Relaxed structures: Pnma Ni2Si(001) on Fm-3m TiC(100)

4 cells of Ni2Si(001) on 8 of TiC(100), with [1-10] along [011]; the film is strained by +4.0% and −0.9% in the plane and −1.2% along its normal. The learned potential PET-MAD placed the film on the substrate, for up to three pairs of terminations. DFT then relaxed up to 6 Å on each side of the interface, with the rest of the substrate held and the rest of the film rigid, and the same atoms of each slab alone.

The strained slab of Pnma Ni2Si(001) alone (64 Ni and 32 Si atoms), relaxed in r2SCAN+rVV10:
96
Lattice="-6.1178 0 0 -3.0589 -12.2356 0 0 0 25.92" pbc="T T F"
Si -8.121 -9.765 6.607
Si -5.827 -6.706 6.607
Si -3.533 -3.647 6.606
Si -1.239 -0.588 6.606
Ni -6.239 -11.234 6.9
Ni -3.945 -8.175 6.9
Ni -1.651 -5.116 6.9
Ni -5.475 -2.057 6.9
Ni -8.662 -11.749 7.634
Ni -6.368 -8.691 7.634
Ni -4.074 -5.632 7.634
Ni -1.78 -2.572 7.634
Si -4.549 -10.115 7.907
Si -2.255 -7.056 7.907
Si -6.079 -3.997 7.908
Si -3.784 -0.938 7.907
Ni -2.55 -9.218 8.735
Ni -6.374 -6.159 8.735
Ni -4.08 -3.101 8.735
Ni -1.786 -0.042 8.735
Ni -6.786 -10.763 9.274
Ni -4.492 -7.704 9.274
Ni -2.198 -4.645 9.274
Ni -6.022 -1.586 9.274
Si -8.886 -11.554 9.918
Si -6.591 -8.495 9.918
Si -4.297 -5.436 9.918
Si -2.003 -2.377 9.918
Ni -4.538 -10.085 10.229
Ni -2.244 -7.026 10.229
Ni -6.067 -3.968 10.229
Ni -3.773 -0.909 10.229
Ni -8.185 -9.688 11.128
Ni -5.891 -6.629 11.128
Ni -3.596 -3.57 11.128
Ni -1.302 -0.511 11.128
Si -6.114 -11.293 11.443
Si -3.82 -8.234 11.443
Si -1.526 -5.175 11.443
Si -5.349 -2.116 11.443
Ni -8.226 -12.088 12.122
Ni -5.932 -9.029 12.122
Ni -3.637 -5.97 12.122
Ni -1.343 -2.911 12.122
Ni -4.021 -10.559 12.694
Ni -7.845 -7.5 12.694
Ni -5.551 -4.441 12.694
Ni -3.257 -1.382 12.694
Si -8.047 -9.759 13.374
Si -5.753 -6.7 13.374
Si -3.458 -3.642 13.374
Si -1.164 -0.583 13.374
Ni -6.265 -11.202 13.719
Ni -3.971 -8.143 13.719
Ni -1.677 -5.085 13.719
Ni -5.5 -2.026 13.719
Ni -8.713 -11.648 14.551
Ni -6.419 -8.589 14.551
Ni -4.125 -5.53 14.551
Ni -1.831 -2.471 14.551
Si -4.631 -10.044 14.863
Si -2.337 -6.985 14.863
Si -6.161 -3.926 14.863
Si -3.867 -0.867 14.863
Ni -2.526 -9.251 15.587
Ni -6.349 -6.192 15.587
Ni -4.055 -3.134 15.587
Ni -1.761 -0.075 15.587
Ni -6.74 -10.783 16.151
Ni -4.446 -7.724 16.151
Ni -2.152 -4.665 16.151
Ni -5.975 -1.606 16.151
Si -8.849 -11.571 16.82
Si -6.555 -8.512 16.82
Si -4.26 -5.453 16.82
Si -1.966 -2.394 16.82
Ni -4.483 -10.119 17.072
Ni -2.188 -7.06 17.072
Ni -6.012 -4.001 17.072
Ni -3.718 -0.942 17.072
Ni -8.128 -9.724 18.052
Ni -5.834 -6.665 18.052
Ni -3.54 -3.607 18.052
Ni -1.246 -0.548 18.052
Si -6.069 -11.341 18.529
Si -3.775 -8.282 18.529
Si -1.481 -5.223 18.529
Si -5.305 -2.164 18.529
Ni -8.184 -12.12 18.884
Ni -5.889 -9.062 18.884
Ni -3.595 -6.003 18.884
Ni -1.301 -2.944 18.884
Ni -3.964 -10.621 19.282
Ni -7.788 -7.562 19.282
Ni -5.493 -4.503 19.282
Ni -3.199 -1.444 19.282
